Relaxed structures from a DFT study of interstitial Ti at the Lomer edge dislocation in Si (Fd-3m)

They can include metastable forms and reference structures, such as a clean host or a free molecule. Learned potentials proposed many of the starting structures, and made any amorphous part.

The defect in the dipole's cell (Si560Ti, charge -2), relaxed in r2SCAN:
561
Lattice="19.118 -19.3038 -1.9265 19.1181 19.3038 1.9234 0 0 15.3992" pbc="T T T"
Si 19.247 -17.207 0.022
Si 17.434 -15.804 0.014
Si 21.248 -15.834 0.009
Si 15.892 -11.679 -0.002
Si 19.645 -11.713 0.011
Si 23.475 -11.727 0.002
Si 12.125 -11.558 -0.001
Si 25.449 -10.37 0.001
Si 14.047 -10.292 -0.001
Si 17.781 -10.315 0
Si 21.563 -10.329 0.005
Si 8.269 -6.47 -0.001
Si 12.112 -6.47 -0.001
Si 15.822 -6.306 -0.001
Si 19.522 -6.194 0
Si 23.377 -6.171 0.003
Si 27.299 -6.079 0.018
Si 31.231 -6.044 0.005
Si 10.191 -5.237 -0.001
Si 6.486 -5.02 -0.001
Si 13.894 -5.019 -0.001
Si 17.573 -4.811 -0.001
Si 21.381 -4.804 0
Si 25.259 -4.748 0.002
Si 33.259 -4.714 -0.031
Si 29.228 -4.631 0.018
Si 9.011 -1.242 -0.001
Si 11.392 -1.24 -0.002
Si 5.428 -0.758 0.001
Si 14.981 -0.76 -0.002
Si 1.57 -0.691 0.001
Si 18.841 -0.708 -0.001
Si 22.704 -0.672 0
Si 26.641 -0.552 -0.001
Si 36.058 -0.565 0.016
Si 18.85 -18.58 1.921
Si 17.597 -14.461 1.937
Si 21.412 -14.476 1.933
Si 19.547 -13.087 1.93
Si 23.408 -13.125 1.928
Si 15.823 -12.993 1.923
Si 10.19 -9.013 1.924
Si 14.046 -9.008 1.924
Si 17.777 -8.979 1.925
Si 21.552 -8.944 1.929
Si 25.433 -8.947 1.933
Si 29.295 -8.937 1.929
Si 8.258 -7.747 1.924
Si 12.121 -7.746 1.924
Si 15.888 -7.618 1.925
Si 19.623 -7.56 1.926
Si 23.466 -7.566 1.929
Si 27.349 -7.509 1.937
Si 10.195 -3.989 1.923
Si 6.582 -3.718 1.924
Si 13.808 -3.716 1.923
Si 17.389 -3.454 1.924
Si 21.206 -3.433 1.924
Si 25.145 -3.345 1.924
Si 33.444 -3.338 1.903
Si 29.268 -3.148 1.931
Si 8.506 -2.475 1.923
Si 11.885 -2.475 1.924
Si 4.985 -2.094 1.923
Si 15.407 -2.094 1.923
Si 19.199 -2.051 1.923
Si 23.049 -2.023 1.924
Si 31.505 -1.954 1.898
Si 35.557 -1.981 1.889
Si 27.041 -1.904 1.923
Si 7.95 1.9 1.925
Si 12.451 1.9 1.923
Si 3.954 2.033 1.927
Si 16.443 2.03 1.922
Si 20.296 2.06 1.923
Si 24.093 2.099 1.923
Si 31.016 2.422 1.898
Si 27.623 2.467 1.914
Si 10.202 3.114 1.924
Si 6.057 3.349 1.926
Si 14.345 3.348 1.922
Si 18.286 3.442 1.922
Si 22.109 3.462 1.923
Si 25.7 3.715 1.921
Si 32.911 3.72 1.915
Si 29.335 3.958 1.909
Si 8.257 7.483 1.925
Si 12.125 7.488 1.923
Si 16.027 7.579 1.922
Si 19.868 7.571 1.921
Si 23.608 7.623 1.922
Si 27.383 7.735 1.918
Si 10.188 8.926 1.925
Si 14.048 8.942 1.922
Si 17.944 8.967 1.921
Si 21.717 8.988 1.921
Si 25.458 9.002 1.921
Si 29.31 9.009 1.922
Si 23.674 12.997 1.923
Si 19.96 13.118 1.925
Si 16.056 13.171 1.91
Si 18.085 14.499 1.933
Si 21.921 14.494 1.921
Si 34.565 2.157 1.968
Si 19.2 -17.243 3.847
Si 21.219 -15.859 3.847
Si 17.392 -15.836 3.847
Si 15.888 -11.68 3.849
Si 19.637 -11.72 3.849
Si 12.12 -11.56 3.848
Si 14.044 -10.294 3.848
Si 17.778 -10.316 3.849
Si 21.559 -10.334 3.849
Si 8.27 -6.47 3.849
Si 12.113 -6.469 3.848
Si 15.825 -6.303 3.849
Si 19.528 -6.191 3.849
Si 23.392 -6.163 3.849
Si 31.261 -6.037 3.844
Si 10.191 -5.236 3.848
Si 6.486 -5.021 3.848
Si 13.896 -5.018 3.848
Si 17.579 -4.81 3.848
Si 21.392 -4.802 3.849
Si 25.282 -4.74 3.849
Si 33.325 -4.731 3.836
Si 9.005 -1.242 3.848
Si 11.388 -1.238 3.848
Si 5.41 -0.761 3.849
Si 14.982 -0.761 3.848
Si 1.538 -0.701 3.848
Si 18.845 -0.709 3.849
Si 22.712 -0.672 3.849
Si 35.9 -0.662 3.838
Si 26.653 -0.552 3.847
Si 31.938 -0.572 3.817
Si 7.548 0.547 3.848
Si 12.848 0.551 3.848
Si 3.604 0.675 3.848
Si 16.786 0.68 3.847
Si 20.652 0.717 3.848
Si 24.518 0.764 3.848
Si 34.086 0.761 3.841
Si 28.116 1.236 3.844
Si 30.5 1.231 3.845
Si 10.198 4.576 3.849
Si 14.215 4.746 3.847
Si 18.104 4.812 3.847
Si 21.918 4.819 3.847
Si 25.604 5.018 3.846
Si 33.012 5.019 3.845
Si 29.32 5.214 3.836
Si 12.156 6.042 3.848
Si 16.105 6.177 3.847
Si 19.967 6.203 3.847
Si 23.676 6.309 3.847
Si 27.398 6.455 3.842
Si 31.229 6.468 3.846
Si 21.715 10.325 3.847
Si 25.456 10.288 3.847
Si 14.04 10.377 3.847
Si 17.935 10.365 3.842
Si 19.869 11.748 3.847
Si 23.611 11.679 3.847
Si 12.103 11.814 3.849
Si 16.013 11.756 3.836
Si 18.272 15.892 3.84
Si 22.111 15.852 3.847
Si 20.304 17.264 3.843
Si 23.474 -11.727 3.851
Si 25.446 -10.375 3.853
Si 27.331 -6.054 3.854
Si 29.285 -4.594 3.853
Si 6.178 4.745 3.851
Si 8.237 6.038 3.85
Si 18.85 -18.581 5.774
Si 17.596 -14.462 5.758
Si 21.409 -14.479 5.762
Si 19.545 -13.089 5.765
Si 23.404 -13.131 5.767
Si 15.822 -12.994 5.774
Si 10.19 -9.012 5.773
Si 14.047 -9.007 5.772
Si 17.78 -8.979 5.772
Si 21.556 -8.942 5.77
Si 25.442 -8.94 5.772
Si 29.306 -8.928 5.772
Si 8.258 -7.747 5.774
Si 12.122 -7.746 5.773
Si 15.89 -7.618 5.772
Si 19.626 -7.559 5.773
Si 23.472 -7.563 5.771
Si 27.362 -7.497 5.772
Si 10.195 -3.989 5.773
Si 6.581 -3.718 5.773
Si 13.807 -3.715 5.773
Si 17.391 -3.454 5.773
Si 21.211 -3.432 5.774
Si 25.155 -3.342 5.774
Si 33.451 -3.346 5.772
Si 29.297 -3.126 5.773
Si 8.505 -2.475 5.773
Si 11.884 -2.474 5.773
Si 4.982 -2.095 5.774
Si 15.408 -2.094 5.772
Si 19.202 -2.051 5.773
Si 23.055 -2.023 5.774
Si 35.556 -2.012 5.771
Si 27.051 -1.899 5.773
Si 31.555 -1.902 5.772
Si 7.943 1.897 5.773
Si 12.45 1.9 5.772
Si 3.941 2.027 5.774
Si 16.443 2.03 5.772
Si 20.297 2.059 5.773
Si 24.093 2.099 5.773
Si 34.52 2.099 5.771
Si 27.621 2.47 5.772
Si 31 2.461 5.772
Si 10.199 3.112 5.772
Si 6.048 3.344 5.773
Si 14.344 3.348 5.772
Si 18.286 3.442 5.772
Si 22.109 3.463 5.773
Si 25.698 3.715 5.772
Si 32.917 3.717 5.771
Si 29.314 3.981 5.772
Si 8.256 7.481 5.777
Si 12.127 7.487 5.773
Si 16.028 7.579 5.772
Si 19.867 7.573 5.77
Si 23.607 7.623 5.773
Si 27.385 7.729 5.772
Si 10.188 8.922 5.777
Si 14.05 8.942 5.772
Si 17.944 8.97 5.769
Si 21.718 8.988 5.773
Si 25.46 8.999 5.772
Si 29.307 9.009 5.772
Si 23.676 12.995 5.772
Si 16.096 13.145 5.77
Si 19.962 13.121 5.77
Si 18.096 14.513 5.766
Si 21.922 14.491 5.771
Si 19.246 -17.208 7.674
Si 17.434 -15.805 7.681
Si 21.247 -15.836 7.686
Si 15.891 -11.679 7.698
Si 19.644 -11.715 7.684
Si 23.472 -11.732 7.691
Si 12.125 -11.558 7.698
Si 25.445 -10.378 7.69
Si 14.047 -10.292 7.697
Si 17.781 -10.316 7.696
Si 21.562 -10.331 7.689
Si 8.27 -6.47 7.698
Si 12.114 -6.469 7.698
Si 15.825 -6.305 7.697
Si 19.529 -6.192 7.698
Si 23.39 -6.166 7.697
Si 27.331 -6.055 7.692
Si 31.261 -6.038 7.7
Si 10.192 -5.236 7.698
Si 6.486 -5.021 7.698
Si 13.897 -5.019 7.697
Si 17.579 -4.811 7.698
Si 21.392 -4.803 7.698
Si 25.28 -4.742 7.697
Si 33.325 -4.731 7.707
Si 29.285 -4.595 7.692
Si 9.005 -1.242 7.697
Si 11.388 -1.238 7.698
Si 5.41 -0.761 7.699
Si 14.982 -0.761 7.697
Si 1.538 -0.702 7.7
Si 18.845 -0.709 7.698
Si 22.712 -0.672 7.699
Si 35.9 -0.663 7.704
Si 26.653 -0.551 7.699
Si 31.938 -0.572 7.726
Si 7.548 0.547 7.698
Si 12.848 0.551 7.697
Si 3.604 0.675 7.699
Si 16.786 0.68 7.696
Si 20.652 0.717 7.697
Si 24.518 0.764 7.698
Si 34.086 0.761 7.7
Si 28.116 1.237 7.701
Si 30.5 1.231 7.7
Si 10.198 4.574 7.697
Si 6.176 4.742 7.696
Si 14.216 4.746 7.697
Si 18.104 4.812 7.697
Si 21.917 4.82 7.697
Si 25.604 5.017 7.699
Si 33.011 5.019 7.699
Si 29.319 5.213 7.709
Si 8.235 6.033 7.697
Si 12.157 6.041 7.697
Si 16.106 6.177 7.697
Si 19.966 6.205 7.697
Si 23.676 6.308 7.697
Si 27.398 6.455 7.702
Si 31.228 6.468 7.697
Si 21.714 10.328 7.697
Si 25.456 10.288 7.697
Si 14.048 10.376 7.698
Si 17.944 10.357 7.698
Si 16.027 11.744 7.698
Si 23.611 11.68 7.697
Si 12.123 11.825 7.698
Si 19.868 11.754 7.697
Si 22.111 15.848 7.697
Si 18.28 15.876 7.698
Si 20.301 17.257 7.697
Si 18.931 -18.518 9.605
Si 21.419 -14.473 9.616
Si 17.629 -14.434 9.598
Si 19.566 -13.067 9.609
Si 23.413 -13.124 9.619
Si 15.831 -12.993 9.623
Si 10.191 -9.012 9.623
Si 14.047 -9.009 9.622
Si 17.779 -8.981 9.621
Si 21.55 -8.95 9.619
Si 25.432 -8.95 9.612
Si 29.294 -8.938 9.614
Si 8.259 -7.747 9.623
Si 12.123 -7.746 9.622
Si 15.89 -7.62 9.622
Si 19.624 -7.561 9.621
Si 23.464 -7.57 9.618
Si 27.348 -7.511 9.608
Si 10.195 -3.989 9.623
Si 6.581 -3.717 9.623
Si 13.808 -3.717 9.622
Si 17.389 -3.455 9.623
Si 21.206 -3.434 9.623
Si 25.145 -3.346 9.623
Si 33.443 -3.339 9.641
Si 29.268 -3.149 9.613
Si 8.505 -2.475 9.623
Si 11.885 -2.475 9.622
Si 4.985 -2.094 9.625
Si 15.407 -2.095 9.622
Si 19.199 -2.051 9.622
Si 23.049 -2.024 9.623
Si 31.505 -1.954 9.645
Si 27.041 -1.905 9.622
Si 7.95 1.899 9.621
Si 12.451 1.9 9.622
Si 3.954 2.032 9.621
Si 16.443 2.03 9.621
Si 20.296 2.06 9.622
Si 24.093 2.099 9.623
Si 34.565 2.157 9.574
Si 31.016 2.422 9.647
Si 27.622 2.467 9.631
Si 10.203 3.113 9.621
Si 6.056 3.347 9.621
Si 14.345 3.348 9.621
Si 18.287 3.442 9.622
Si 22.109 3.463 9.622
Si 25.7 3.715 9.624
Si 32.911 3.72 9.629
Si 29.335 3.958 9.635
Si 8.256 7.479 9.619
Si 12.127 7.486 9.621
Si 16.029 7.578 9.622
Si 19.868 7.572 9.624
Si 23.608 7.623 9.622
Si 27.383 7.735 9.626
Si 10.188 8.922 9.618
Si 14.05 8.942 9.623
Si 17.944 8.97 9.626
Si 21.718 8.988 9.621
Si 25.458 9.003 9.624
Si 29.309 9.009 9.621
Si 23.676 12.996 9.622
Si 16.096 13.145 9.626
Si 19.962 13.121 9.625
Si 18.096 14.513 9.629
Si 21.922 14.492 9.623
Si 35.556 -1.981 9.653
Si 19.281 -17.202 11.547
Si 21.271 -15.834 11.547
Si 17.531 -15.731 11.547
Si 15.895 -11.679 11.548
Si 19.641 -11.719 11.547
Si 23.475 -11.727 11.547
Si 12.125 -11.558 11.548
Si 25.448 -10.37 11.546
Si 10.192 -10.294 11.548
Si 14.049 -10.294 11.548
Si 17.783 -10.314 11.548
Si 21.561 -10.333 11.547
Si 8.269 -6.47 11.548
Si 12.112 -6.47 11.547
Si 15.823 -6.307 11.547
Si 19.522 -6.195 11.547
Si 23.376 -6.173 11.544
Si 27.299 -6.08 11.527
Si 31.231 -6.045 11.538
Si 10.191 -5.236 11.547
Si 6.486 -5.02 11.548
Si 13.895 -5.02 11.547
Si 17.574 -4.811 11.548
Si 21.381 -4.805 11.547
Si 25.259 -4.749 11.544
Si 29.228 -4.631 11.527
Si 9.011 -1.243 11.547
Si 11.392 -1.24 11.547
Si 5.428 -0.758 11.547
Si 14.981 -0.761 11.547
Si 1.57 -0.691 11.547
Si 18.841 -0.708 11.547
Si 22.704 -0.672 11.548
Si 26.641 -0.552 11.546
Si 36.058 -0.565 11.526
Si 7.56 0.55 11.547
Si 12.848 0.551 11.547
Si 3.628 0.681 11.549
Si 16.784 0.68 11.546
Si 20.648 0.716 11.546
Si 24.514 0.761 11.545
Si 10.2 4.575 11.547
Si 6.183 4.746 11.546
Si 14.217 4.746 11.547
Si 18.105 4.812 11.547
Si 21.921 4.818 11.548
Si 25.607 5.018 11.548
Si 8.24 6.038 11.546
Si 12.158 6.042 11.547
Si 16.106 6.177 11.547
Si 19.969 6.202 11.548
Si 23.678 6.309 11.547
Si 31.236 6.47 11.546
Si 21.715 10.325 11.547
Si 25.454 10.291 11.547
Si 14.04 10.377 11.548
Si 19.869 11.748 11.548
Si 23.609 11.681 11.547
Si 12.103 11.813 11.547
Si 22.111 15.852 11.548
Si 33.258 -4.715 11.575
Si 34.277 0.951 11.552
Si 28.122 1.227 11.553
Si 30.509 1.157 11.561
Si 33.018 5.019 11.555
Si 29.326 5.216 11.554
Si 27.402 6.454 11.55
Si 17.935 10.365 11.553
Si 16.013 11.756 11.56
Si 18.272 15.892 11.555
Si 20.303 17.264 11.552
Si 31.778 -0.771 11.659
Si 18.932 -18.517 13.49
Si 21.42 -14.472 13.478
Si 17.629 -14.434 13.496
Si 19.567 -13.066 13.486
Si 23.414 -13.123 13.475
Si 15.831 -12.993 13.472
Si 10.191 -9.012 13.473
Si 14.047 -9.008 13.472
Si 17.78 -8.98 13.474
Si 21.551 -8.948 13.474
Si 25.437 -8.941 13.473
Si 29.298 -8.93 13.472
Si 8.258 -7.747 13.473
Si 12.122 -7.746 13.472
Si 15.89 -7.619 13.473
Si 19.624 -7.559 13.474
Si 23.465 -7.567 13.473
Si 27.354 -7.497 13.472
Si 10.199 -3.99 13.473
Si 6.592 -3.718 13.473
Si 13.807 -3.718 13.472
Si 17.378 -3.456 13.473
Si 21.178 -3.438 13.473
Si 25.075 -3.358 13.473
Si 33.197 -3.293 13.471
Si 29.04 -3.243 13.473
Si 8.513 -2.475 13.472
Si 11.887 -2.475 13.472
Si 5.004 -2.089 13.474
Si 15.402 -2.094 13.472
Si 19.184 -2.051 13.472
Si 31.16 -2.122 13.472
Si 23.011 -2.029 13.473
Si 26.939 -1.922 13.472
Si 35.849 -1.883 13.471
Ti 33.804 -0.598 13.47
Si 7.959 1.9 13.473
Si 12.454 1.9 13.472
Si 3.974 2.034 13.474
Si 16.445 2.031 13.471
Si 20.3 2.06 13.472
Si 24.102 2.097 13.473
Si 34.717 2.257 13.47
Si 31.043 2.405 13.472
Si 27.639 2.474 13.472
Si 10.206 3.114 13.472
Si 14.347 3.348 13.471
Si 6.069 3.35 13.473
Si 18.289 3.442 13.472
Si 22.116 3.46 13.472
Si 25.71 3.714 13.472
Si 32.947 3.701 13.471
Si 29.365 3.953 13.472
Si 8.257 7.482 13.473
Si 12.125 7.487 13.472
Si 16.027 7.579 13.472
Si 19.868 7.571 13.472
Si 23.607 7.624 13.472
Si 27.383 7.737 13.472
Si 10.188 8.926 13.472
Si 14.048 8.942 13.473
Si 17.944 8.967 13.474
Si 21.717 8.988 13.472
Si 25.457 9.004 13.472
Si 23.673 12.998 13.472
Si 19.96 13.119 13.471
Si 16.056 13.171 13.485
Si 18.084 14.499 13.462
Si 21.92 14.495 13.474
Si 31.779 -0.77 15.283
Si 7.56 0.55 15.399
Si 12.848 0.552 15.397
Si 3.628 0.682 15.399
Si 16.784 0.68 15.396
Si 20.648 0.717 15.397
Si 24.515 0.761 15.4
Si 34.277 0.951 15.389
Si 28.122 1.227 15.391
Si 30.51 1.158 15.383
Si 10.2 4.576 15.398
Si 6.183 4.747 15.4
Si 14.216 4.746 15.397
Si 18.104 4.812 15.396
Si 21.921 4.818 15.396
Si 25.607 5.018 15.396
Si 33.019 5.019 15.388
Si 29.327 5.216 15.389
Si 8.24 6.039 15.399
Si 12.157 6.042 15.397
Si 16.106 6.176 15.397
Si 19.969 6.202 15.396
Si 23.678 6.308 15.396
Si 27.402 6.454 15.393
Si 31.236 6.47 15.397
Si 21.713 10.328 15.397
Si 25.453 10.292 15.396
Si 14.039 10.379 15.397
Si 17.936 10.362 15.397
Si 23.609 11.682 15.396
Si 12.107 11.824 15.398
Si 16.016 11.751 15.397
Si 19.865 11.75 15.397
Si 18.368 15.832 15.397
Si 22.137 15.856 15.398
Si 20.334 17.265 15.397
